Relaxed surfaces of ZnRhAl3Cu2Pd (R3m)

Miller indices refer to the conventional cell with roughly a = 4.2 Å, c = 20.8 Å. A slab's termination, or an adsorbate's site, needn't be the most stable one. Unless it was free, the lattice is the bulk crystal's, which may come from another functional.

A (11-20) slab with H added as an adsorbate (Al12Cu8HPd4Rh4Zn4), relaxed in RPBE with the first 16 atoms held:
33
Lattice="7.41 0 0 2.47 7.0688 0 0 0 20.7573" pbc="T T F"
Zn 7.406 0.013 5.819
Al 7.441 5.236 5.833
Al 2.414 1.768 5.908
Al 4.981 3.491 5.92
Pd 2.513 4.388 5.936
Cu 5.014 6.211 5.919
Cu 4.886 0.808 5.987
Rh 7.388 2.65 6.024
Al 6.182 1.766 8.023
Al 1.237 3.483 8.006
Al 3.706 5.321 7.963
Zn 3.672 0.004 8.09
Cu 1.241 0.898 8.101
Rh 3.727 2.644 8.101
Cu 8.591 6.156 8.069
Pd 6.172 4.432 8.16
Pd 2.473 4.416 10.132
Zn 7.369 0.006 10.158
Cu 4.939 0.913 10.172
Rh 7.42 2.654 10.177
Al 4.942 3.502 10.248
Cu 4.87 6.166 10.164
Al 2.463 1.77 10.262
Al 7.413 5.327 10.275
Cu 1.082 0.855 12.313
Rh 3.706 2.728 12.302
Pd 6.22 4.471 12.31
Cu 8.661 6.255 12.333
Zn 3.595 0.059 12.389
Al 6.104 1.821 12.355
Al 1.266 3.528 12.389
Al 3.697 5.3 12.421
H 4.576 2.119 13.591
